Relaxed structures from a DFT study of the (22-41)[1-100] symmetric tilt grain boundary in hcp Ru

They can include metastable forms and reference structures, such as a clean host or a free molecule. Learned potentials proposed many of the starting structures, and made any amorphous part.

One form of the boundary (Ru72), relaxed in r2SCAN:
72
Lattice="4.6836 0 0 2.3418 8.6312 0 0 0 24.5432" pbc="T T T"
Ru 3.125 5.372 0.219
Ru 1.558 3.259 0.47
Ru 3.119 1.153 0.793
Ru 3.904 7.682 1.252
Ru 5.469 5.587 1.556
Ru 3.901 3.477 1.808
Ru 0.761 1.358 2.096
Ru 6.249 7.874 2.592
Ru 3.131 5.792 2.917
Ru 1.557 3.708 3.13
Ru 3.084 1.551 3.388
Ru 3.91 8.068 3.958
Ru 5.48 5.991 4.289
Ru 3.888 3.908 4.478
Ru 0.729 1.793 4.639
Ru 6.284 8.235 5.323
Ru 1.557 4.04 5.802
Ru 3.169 6.185 5.783
Ru 3.039 1.925 5.897
Ru 0.697 1.925 7.064
Ru 3.899 4.04 7.159
Ru 5.511 6.185 7.178
Ru 3.942 8.235 7.638
Ru 3.071 1.793 8.322
Ru 1.546 3.908 8.483
Ru 3.138 5.991 8.672
Ru 6.252 8.068 9.003
Ru 0.742 1.551 9.573
Ru 3.899 3.708 9.831
Ru 5.473 5.792 10.044
Ru 3.907 7.874 10.369
Ru 3.103 1.358 10.865
Ru 1.559 3.477 11.153
Ru 3.127 5.587 11.405
Ru 6.245 7.682 11.709
Ru 0.777 1.153 12.168
Ru 3.9 3.259 12.491
Ru 5.467 5.372 12.742
Ru 3.906 7.479 13.065
Ru 3.122 0.949 13.524
Ru 1.557 3.044 13.827
Ru 3.124 5.154 14.08
Ru 6.264 7.273 14.368
Ru 0.776 0.757 14.864
Ru 3.894 2.839 15.189
Ru 5.469 4.923 15.402
Ru 3.941 7.08 15.659
Ru 3.116 0.564 16.229
Ru 1.546 2.64 16.561
Ru 3.138 4.723 16.75
Ru 6.297 6.838 16.91
Ru 0.741 0.396 17.595
Ru 3.856 2.446 18.055
Ru 5.469 4.592 18.074
Ru 3.987 6.707 18.168
Ru 6.329 6.707 19.336
Ru 1.514 2.446 19.449
Ru 3.127 4.592 19.431
Ru 3.083 0.396 19.91
Ru 3.955 6.838 20.594
Ru 5.48 4.723 20.754
Ru 3.888 2.64 20.944
Ru 0.774 0.564 21.275
Ru 6.283 7.08 21.845
Ru 3.127 4.923 22.103
Ru 1.552 2.839 22.316
Ru 3.118 0.757 22.641
Ru 3.922 7.273 23.136
Ru 5.466 5.154 23.424
Ru 3.899 3.044 23.677
Ru 0.78 0.949 23.98
Ru 6.248 7.479 24.44

One form of the boundary (Ru152), relaxed in r2SCAN:
152
Lattice="9.3673 0 0 2.3418 8.6312 0 0 0 25.9218" pbc="T T T"
Ru 4.294 5.382 0.328
Ru 8.974 5.386 0.333
Ru 2.732 3.249 0.648
Ru 7.419 3.246 0.644
Ru 8.98 1.144 0.986
Ru 4.297 1.152 1.023
Ru 5.069 7.699 1.333
Ru 9.755 7.698 1.335
Ru 1.953 5.597 1.647
Ru 6.633 5.593 1.65
Ru 5.087 3.466 1.945
Ru 9.764 3.448 1.966
Ru 1.949 1.356 2.371
Ru 6.643 1.359 2.378
Ru 2.718 7.908 2.704
Ru 7.418 7.911 2.684
Ru 4.292 5.824 2.956
Ru 8.982 5.811 2.968
Ru 2.75 3.658 3.245
Ru 7.452 3.67 3.246
Ru 4.285 1.567 3.701
Ru 8.967 1.548 3.799
Ru 5.068 8.121 4.064
Ru 9.74 8.101 4.062
Ru 1.957 6.015 4.291
Ru 6.651 6.062 4.294
Ru 5.13 3.902 4.497
Ru 9.786 3.888 4.522
Ru 1.928 1.737 5.085
Ru 6.622 1.737 5.105
Ru 2.721 8.276 5.475
Ru 7.356 8.36 5.54
Ru 4.314 6.193 5.618
Ru 8.973 6.224 5.636
Ru 2.827 4.068 5.758
Ru 7.467 4.098 5.763
Ru 8.897 1.864 6.507
Ru 5.162 4.176 6.937
Ru 9.846 4.176 7.001
Ru 1.958 6.285 6.96
Ru 6.642 6.285 6.978
Ru 5.027 8.419 6.97
Ru 9.71 8.419 6.968
Ru 4.214 1.864 7.43
Ru 2.783 4.098 8.174
Ru 7.51 4.068 8.18
Ru 4.289 6.224 8.301
Ru 8.997 6.193 8.319
Ru 2.672 8.36 8.397
Ru 7.405 8.276 8.462
Ru 1.938 1.737 8.833
Ru 6.612 1.737 8.853
Ru 5.103 3.888 9.415
Ru 9.813 3.902 9.44
Ru 6.641 6.015 9.647
Ru 1.968 6.062 9.643
Ru 5.056 8.101 9.876
Ru 9.752 8.121 9.874
Ru 4.283 1.548 10.139
Ru 8.968 1.567 10.237
Ru 2.768 3.67 10.691
Ru 7.434 3.658 10.693
Ru 4.299 5.811 10.97
Ru 8.976 5.824 10.982
Ru 7.402 7.908 11.233
Ru 2.734 7.911 11.253
Ru 1.959 1.359 11.559
Ru 6.633 1.356 11.566
Ru 5.081 3.448 11.971
Ru 9.771 3.466 11.992
Ru 1.949 5.593 12.287
Ru 6.637 5.597 12.291
Ru 5.072 7.698 12.602
Ru 9.753 7.699 12.604
Ru 8.981 1.152 12.915
Ru 4.296 1.144 12.951
Ru 2.735 3.246 13.294
Ru 7.415 3.249 13.289
Ru 4.29 5.386 13.605
Ru 8.978 5.382 13.609
Ru 2.729 7.487 13.947
Ru 7.412 7.48 13.984
Ru 1.954 0.933 14.296
Ru 6.64 0.932 14.294
Ru 5.076 3.039 14.611
Ru 9.756 3.034 14.608
Ru 1.945 5.184 14.927
Ru 6.622 5.165 14.906
Ru 5.066 7.272 15.339
Ru 9.76 7.275 15.332
Ru 4.291 0.72 15.645
Ru 8.991 0.723 15.665
Ru 2.727 2.821 15.929
Ru 7.417 2.808 15.916
Ru 4.257 4.961 16.207
Ru 8.959 4.973 16.206
Ru 7.425 7.064 16.661
Ru 2.742 7.084 16.759
Ru 1.969 0.531 17.022
Ru 6.641 0.51 17.024
Ru 5.058 2.569 17.255
Ru 9.752 2.616 17.252
Ru 1.923 4.744 17.483
Ru 6.579 4.73 17.458
Ru 9.781 6.895 18.046
Ru 5.087 6.894 18.065
Ru 8.988 0.355 18.436
Ru 4.353 0.271 18.501
Ru 2.736 2.407 18.597
Ru 7.396 2.439 18.579
Ru 4.242 4.534 18.724
Ru 8.882 4.563 18.719
Ru 2.812 6.767 19.468
Ru 1.999 0.213 19.928
Ru 6.683 0.213 19.931
Ru 5.067 2.346 19.938
Ru 9.751 2.346 19.921
Ru 6.547 4.456 19.898
Ru 1.863 4.456 19.961
Ru 7.496 6.767 20.391
Ru 8.926 4.534 21.135
Ru 4.199 4.563 21.14
Ru 2.712 2.439 21.28
Ru 7.42 2.407 21.262
Ru 9.037 0.271 21.358
Ru 4.304 0.355 21.423
Ru 5.097 6.895 21.813
Ru 9.771 6.894 21.794
Ru 1.896 4.73 22.401
Ru 6.606 4.744 22.376
Ru 5.068 2.616 22.608
Ru 9.742 2.569 22.604
Ru 1.957 0.51 22.835
Ru 6.653 0.531 22.837
Ru 7.426 7.084 23.1
Ru 2.741 7.064 23.198
Ru 4.275 4.973 23.653
Ru 8.941 4.961 23.652
Ru 2.733 2.808 23.943
Ru 7.411 2.821 23.931
Ru 4.307 0.723 24.194
Ru 8.975 0.72 24.214
Ru 5.076 7.275 24.527
Ru 9.75 7.272 24.52
Ru 6.628 5.184 24.932
Ru 1.939 5.165 24.953
Ru 9.76 3.039 25.248
Ru 5.073 3.034 25.251
Ru 1.957 0.932 25.565
Ru 6.637 0.933 25.563
Ru 2.728 7.48 25.875
Ru 7.413 7.487 25.912

One form of the boundary (Ru146), relaxed in r2SCAN:
146
Lattice="9.3673 0 0 2.3418 8.6312 0 0 0 24.8863" pbc="T T T"
Ru 3.131 5.729 0.113
Ru 7.821 5.748 0.112
Ru 1.573 3.658 0.35
Ru 6.262 3.636 0.358
Ru 3.109 1.498 0.618
Ru 7.798 1.505 0.637
Ru 3.9 8.041 1.049
Ru 8.602 8.034 1.124
Ru 5.462 5.934 1.4
Ru 10.18 5.954 1.479
Ru 3.901 3.856 1.718
Ru 8.601 3.895 1.689
Ru 0.775 1.757 1.899
Ru 5.444 1.755 1.933
Ru 6.145 8.196 2.271
Ru 10.999 8.24 2.44
Ru 3.213 6.164 2.926
Ru 6.271 4.103 3.038
Ru 7.861 6.188 2.955
Ru 1.596 4.012 3.051
Ru 3.091 1.88 3.181
Ru 7.778 1.969 3.179
Ru 0.717 1.937 4.362
Ru 5.485 2.128 4.413
Ru 3.906 4.098 4.443
Ru 8.605 4.102 4.432
Ru 7.101 8.41 4.425
Ru 9.431 8.402 4.402
Ru 10.302 6.097 4.465
Ru 5.503 6.203 4.538
Ru 3.922 8.283 5.027
Ru 3.118 1.828 5.646
Ru 7.777 1.907 5.654
Ru 1.562 3.914 5.814
Ru 6.285 4.048 5.833
Ru 7.853 6.154 5.922
Ru 3.142 6.015 6.022
Ru 10.945 8.141 6.424
Ru 6.132 8.116 6.586
Ru 0.763 1.632 6.911
Ru 5.438 1.631 6.896
Ru 3.897 3.75 7.166
Ru 8.6 3.805 7.172
Ru 10.163 5.863 7.398
Ru 5.454 5.831 7.451
Ru 3.875 7.937 7.753
Ru 8.588 7.942 7.777
Ru 3.095 1.413 8.23
Ru 7.794 1.406 8.198
Ru 1.557 3.541 8.499
Ru 6.252 3.532 8.497
Ru 3.118 5.636 8.761
Ru 7.8 5.645 8.769
Ru 10.916 7.733 9.108
Ru 6.237 7.732 9.153
Ru 0.769 1.21 9.513
Ru 5.462 1.217 9.509
Ru 3.899 3.318 9.848
Ru 8.581 3.319 9.835
Ru 5.46 5.42 10.126
Ru 10.142 5.422 10.112
Ru 8.578 7.526 10.418
Ru 3.894 7.526 10.457
Ru 3.113 1.002 10.882
Ru 7.806 1.008 10.86
Ru 1.553 3.104 11.186
Ru 6.232 3.11 11.179
Ru 3.114 5.203 11.469
Ru 7.797 5.211 11.457
Ru 6.237 7.313 11.785
Ru 10.937 7.322 11.759
Ru 5.447 0.8 12.131
Ru 0.781 0.803 12.195
Ru 3.888 2.883 12.555
Ru 8.578 2.902 12.556
Ru 5.447 4.995 12.801
Ru 10.136 4.973 12.793
Ru 3.911 7.126 13.08
Ru 8.6 7.133 13.061
Ru 7.809 0.59 13.492
Ru 3.107 0.597 13.567
Ru 6.247 2.697 13.843
Ru 1.529 2.677 13.922
Ru 3.108 4.737 14.132
Ru 7.808 4.775 14.162
Ru 10.934 6.874 14.342
Ru 6.265 6.876 14.377
Ru 5.564 0.436 14.715
Ru 0.711 0.391 14.883
Ru 3.848 2.443 15.398
Ru 8.496 2.468 15.369
Ru 5.438 4.528 15.481
Ru 10.113 4.619 15.494
Ru 3.931 6.662 15.622
Ru 8.618 6.751 15.624
Ru 2.278 0.23 16.845
Ru 10.992 6.694 16.805
Ru 4.608 0.221 16.868
Ru 1.407 2.534 16.908
Ru 3.104 4.53 16.875
Ru 7.803 4.533 16.886
Ru 6.224 6.503 16.856
Ru 6.206 2.428 16.981
Ru 7.787 0.349 17.47
Ru 3.932 6.724 18.097
Ru 8.591 6.803 18.089
Ru 5.425 4.584 18.277
Ru 10.147 4.717 18.257
Ru 3.856 2.477 18.365
Ru 8.567 2.617 18.466
Ru 0.764 0.49 18.868
Ru 5.577 0.515 19.029
Ru 6.271 7 19.34
Ru 10.946 6.999 19.354
Ru 3.109 4.827 19.615
Ru 7.812 4.881 19.609
Ru 1.546 2.768 19.841
Ru 6.255 2.8 19.894
Ru 3.121 0.689 20.22
Ru 7.834 0.694 20.196
Ru 3.915 7.226 20.641
Ru 8.614 7.218 20.673
Ru 5.457 5.099 20.94
Ru 10.152 5.09 20.942
Ru 3.909 2.986 21.212
Ru 8.591 2.995 21.204
Ru 0.793 0.898 21.551
Ru 5.472 0.899 21.596
Ru 6.248 7.415 21.952
Ru 10.94 7.421 21.956
Ru 3.128 5.312 22.278
Ru 7.81 5.313 22.291
Ru 1.567 3.209 22.556
Ru 6.249 3.211 22.569
Ru 3.131 1.105 22.862
Ru 7.815 1.105 22.9
Ru 3.904 7.624 23.303
Ru 8.596 7.629 23.325
Ru 5.477 5.521 23.622
Ru 10.156 5.527 23.63
Ru 3.912 3.421 23.9
Ru 8.595 3.428 23.912
Ru 0.772 1.309 24.202
Ru 5.472 1.318 24.229
Ru 6.262 7.831 24.574
Ru 10.928 7.828 24.639

One form of the boundary (Ru74), relaxed in r2SCAN:
74
Lattice="4.6836 0 0 2.3418 8.6312 0 0 0 25.3339" pbc="T T T"
Ru 4.303 5.376 0.356
Ru 2.723 3.255 0.678
Ru 4.297 1.157 1.049
Ru 5.072 7.696 1.347
Ru 1.942 5.591 1.644
Ru 5.093 3.467 2.061
Ru 1.958 1.358 2.398
Ru 2.732 7.906 2.693
Ru 4.294 5.802 2.978
Ru 2.747 3.66 3.25
Ru 4.299 1.556 3.8
Ru 5.064 8.129 4.045
Ru 1.933 6.013 4.259
Ru 5.128 3.868 4.697
Ru 1.963 1.76 5.12
Ru 2.707 8.335 5.469
Ru 4.301 6.241 5.592
Ru 2.817 4.101 5.74
Ru 4.332 1.943 6.85
Ru 1.89 6.295 6.85
Ru 5.063 8.465 6.85
Ru 2.817 4.101 7.96
Ru 4.301 6.241 8.108
Ru 2.707 8.335 8.231
Ru 1.963 1.76 8.581
Ru 5.128 3.868 9.003
Ru 1.933 6.013 9.441
Ru 5.064 8.129 9.655
Ru 4.299 1.556 9.9
Ru 2.747 3.66 10.45
Ru 4.294 5.802 10.722
Ru 2.732 7.906 11.008
Ru 1.958 1.358 11.302
Ru 5.093 3.467 11.639
Ru 1.942 5.591 12.056
Ru 5.072 7.696 12.353
Ru 4.297 1.157 12.651
Ru 2.723 3.255 13.023
Ru 4.303 5.376 13.344
Ru 2.728 7.475 13.716
Ru 1.953 0.935 14.014
Ru 5.083 3.04 14.311
Ru 1.933 5.165 14.728
Ru 5.068 7.273 15.065
Ru 4.293 0.726 15.36
Ru 2.731 2.83 15.645
Ru 4.279 4.971 15.917
Ru 2.727 7.075 16.467
Ru 1.961 0.502 16.712
Ru 5.093 2.618 16.926
Ru 1.897 4.763 17.364
Ru 5.063 6.871 17.787
Ru 4.319 0.296 18.136
Ru 2.724 2.39 18.259
Ru 4.209 4.53 18.407
Ru 1.963 0.166 19.517
Ru 5.136 2.337 19.517
Ru 2.693 6.688 19.517
Ru 4.209 4.53 20.627
Ru 2.724 2.39 20.775
Ru 4.319 0.296 20.898
Ru 5.063 6.871 21.248
Ru 1.897 4.763 21.67
Ru 5.093 2.618 22.108
Ru 1.961 0.502 22.322
Ru 2.727 7.075 22.567
Ru 4.279 4.971 23.117
Ru 2.731 2.83 23.389
Ru 4.293 0.726 23.675
Ru 5.068 7.273 23.969
Ru 1.933 5.165 24.306
Ru 5.083 3.04 24.723
Ru 1.953 0.935 25.02
Ru 2.728 7.475 25.318

One form of the boundary (Ru74), relaxed in r2SCAN:
74
Lattice="4.6836 0 0 2.3418 8.6312 0 0 0 25.2392" pbc="T T T"
Ru 3.241 5.466 -0.001
Ru 1.685 3.381 0.311
Ru 3.25 1.258 0.601
Ru 4.044 7.769 1.019
Ru 5.593 5.677 1.358
Ru 4.025 3.581 1.645
Ru 0.912 1.469 1.962
Ru 6.379 7.977 2.297
Ru 3.26 5.89 2.738
Ru 1.675 3.803 2.998
Ru 3.222 1.686 3.234
Ru 4.106 8.179 3.707
Ru 5.59 6.062 4.077
Ru 3.996 4.012 4.35
Ru 0.889 1.919 4.544
Ru 6.445 8.427 4.826
Ru 3.292 6.26 5.473
Ru 3.146 2.062 5.811
Ru 1.593 4.166 5.8
Ru 4.611 8.392 6.506
Ru 0.813 1.954 7.075
Ru 3.873 4.071 7.172
Ru 2.383 8.07 7.258
Ru 5.36 6.125 7.543
Ru 3.093 1.674 8.308
Ru 1.524 3.816 8.6
Ru 3.012 5.956 8.823
Ru 6.02 8.002 9.404
Ru 0.71 1.477 9.604
Ru 3.821 3.586 9.919
Ru 5.328 5.689 10.229
Ru 3.749 7.801 10.618
Ru 2.995 1.274 10.983
Ru 1.453 3.376 11.267
Ru 2.995 5.471 11.554
Ru 6.104 7.573 11.958
Ru 0.647 1.075 12.277
Ru 3.784 3.165 12.619
Ru 5.34 5.25 12.931
Ru 3.776 7.373 13.221
Ru 2.981 0.862 13.638
Ru 1.433 2.955 13.978
Ru 3.001 5.05 14.264
Ru 6.114 7.162 14.581
Ru 0.647 0.654 14.916
Ru 3.766 2.741 15.358
Ru 5.351 4.828 15.618
Ru 3.804 6.946 15.853
Ru 2.92 0.452 16.327
Ru 1.435 2.569 16.697
Ru 3.03 4.619 16.97
Ru 6.136 6.712 17.164
Ru 0.58 0.205 17.445
Ru 3.734 2.371 18.093
Ru 5.433 4.465 18.42
Ru 3.879 6.57 18.431
Ru 2.414 0.239 19.126
Ru 6.212 6.677 19.695
Ru 3.152 4.56 19.791
Ru 4.642 0.561 19.878
Ru 1.665 2.506 20.162
Ru 3.933 6.958 20.927
Ru 5.502 4.815 21.219
Ru 4.013 2.675 21.443
Ru 1.006 0.629 22.024
Ru 6.315 7.155 22.224
Ru 3.204 5.045 22.539
Ru 1.697 2.942 22.849
Ru 3.276 0.83 23.237
Ru 4.03 7.357 23.603
Ru 5.573 5.255 23.886
Ru 4.03 3.16 24.173
Ru 0.922 1.058 24.578
Ru 6.378 7.556 24.896

The cleaved cell (Ru72, net moment 4.9 μB), relaxed in r2SCAN:
72
Lattice="4.6836 0 0 2.3418 8.6312 0 0 0 37.5432" pbc="T T F"
Ru 0.801 2.007 6.964
Ru 3.878 4.06 7.22
Ru 5.437 6.211 7.547
Ru 3.923 8.347 7.859
Ru 3.148 1.785 8.131
Ru 1.585 3.867 8.457
Ru 3.087 6.008 8.766
Ru 6.271 8.112 9.109
Ru 0.762 1.581 9.496
Ru 3.895 3.677 9.783
Ru 5.461 5.782 10.096
Ru 3.905 7.906 10.456
Ru 3.121 1.365 10.821
Ru 1.561 3.466 11.151
Ru 3.119 5.573 11.447
Ru 6.247 7.682 11.768
Ru 0.779 1.159 12.164
Ru 3.9 3.251 12.49
Ru 5.463 5.359 12.777
Ru 3.904 7.478 13.099
Ru 3.123 0.949 13.514
Ru 1.556 3.039 13.831
Ru 3.123 5.144 14.104
Ru 6.26 7.273 14.398
Ru 0.777 0.752 14.872
Ru 3.894 2.828 15.199
Ru 5.466 4.912 15.424
Ru 3.937 7.077 15.689
Ru 3.116 0.555 16.239
Ru 1.545 2.628 16.573
Ru 3.134 4.707 16.769
Ru 6.292 6.828 16.935
Ru 0.746 0.383 17.603
Ru 3.853 2.429 18.068
Ru 5.467 4.574 18.093
Ru 3.982 6.687 18.185
Ru 6.324 6.687 19.358
Ru 1.512 2.429 19.475
Ru 3.125 4.574 19.45
Ru 3.088 0.383 19.94
Ru 3.951 6.828 20.608
Ru 5.476 4.707 20.774
Ru 3.887 2.628 20.97
Ru 0.774 0.555 21.305
Ru 6.279 7.077 21.855
Ru 3.124 4.912 22.119
Ru 1.552 2.828 22.344
Ru 3.119 0.752 22.671
Ru 3.918 7.273 23.145
Ru 5.465 5.144 23.44
Ru 3.898 3.039 23.713
Ru 0.781 0.949 24.029
Ru 6.246 7.478 24.444
Ru 3.121 5.359 24.767
Ru 1.558 3.251 25.053
Ru 3.121 1.159 25.379
Ru 3.905 7.682 25.776
Ru 5.461 5.573 26.096
Ru 3.903 3.466 26.392
Ru 0.779 1.365 26.722
Ru 6.247 7.906 27.087
Ru 3.119 5.782 27.447
Ru 1.553 3.677 27.76
Ru 3.104 1.581 28.048
Ru 3.929 8.112 28.434
Ru 5.429 6.008 28.777
Ru 3.927 3.867 29.086
Ru 0.806 1.785 29.412
Ru 6.265 8.347 29.685
Ru 3.095 6.211 29.996
Ru 1.536 4.06 30.323
Ru 3.143 2.007 30.579

The cleaved cell (Ru72, net moment 1.7 μB), relaxed in r2SCAN:
72
Lattice="4.6836 0 0 2.3418 8.6312 0 0 0 37.5432" pbc="T T F"
Ru 0.653 1.994 6.539
Ru 5.443 6.216 7.113
Ru 3.904 8.378 7.373
Ru 3.241 1.806 7.602
Ru 1.594 3.854 7.996
Ru 3.138 6.013 8.269
Ru 6.255 8.099 8.578
Ru 0.747 1.573 9.044
Ru 3.916 3.681 9.261
Ru 5.455 5.772 9.616
Ru 3.893 7.895 9.957
Ru 3.107 1.354 10.314
Ru 1.559 3.467 10.654
Ru 3.12 5.569 10.94
Ru 6.247 7.676 11.273
Ru 0.779 1.153 11.678
Ru 3.901 3.253 11.966
Ru 5.463 5.356 12.286
Ru 3.904 7.472 12.601
Ru 3.119 0.947 13.006
Ru 1.554 3.035 13.33
Ru 3.122 5.139 13.6
Ru 6.257 7.274 13.9
Ru 0.778 0.75 14.373
Ru 3.892 2.826 14.691
Ru 5.466 4.907 14.925
Ru 3.938 7.075 15.191
Ru 3.114 0.552 15.74
Ru 1.544 2.623 16.072
Ru 3.133 4.701 16.269
Ru 6.292 6.822 16.437
Ru 0.747 0.377 17.104
Ru 3.854 2.423 17.572
Ru 5.466 4.569 17.591
Ru 3.981 6.682 17.686
Ru 6.323 6.684 18.858
Ru 1.51 2.424 18.972
Ru 3.125 4.569 18.951
Ru 3.087 0.378 19.442
Ru 3.951 6.821 20.11
Ru 5.476 4.703 20.276
Ru 3.889 2.623 20.47
Ru 0.775 0.549 20.808
Ru 6.281 7.069 21.359
Ru 3.124 4.905 21.619
Ru 1.554 2.824 21.842
Ru 3.118 0.746 22.174
Ru 3.921 7.267 22.648
Ru 5.468 5.136 22.94
Ru 3.897 3.03 23.206
Ru 0.784 0.941 23.527
Ru 6.245 7.474 23.946
Ru 3.121 5.357 24.263
Ru 1.56 3.246 24.561
Ru 3.125 1.148 24.885
Ru 3.906 7.684 25.283
Ru 5.461 5.577 25.603
Ru 3.906 3.456 25.869
Ru 0.775 1.357 26.244
Ru 6.245 7.898 26.608
Ru 3.118 5.778 26.919
Ru 1.562 3.667 27.233
Ru 3.102 1.573 27.537
Ru 3.917 8.09 27.966
Ru 5.44 6.006 28.291
Ru 3.93 3.857 28.511
Ru 0.802 1.799 28.928
Ru 6.268 8.348 29.203
Ru 3.096 6.131 29.521
Ru 1.461 4.089 29.926
Ru 3.13 2.068 30.092
Ru 4.009 4.326 31.004
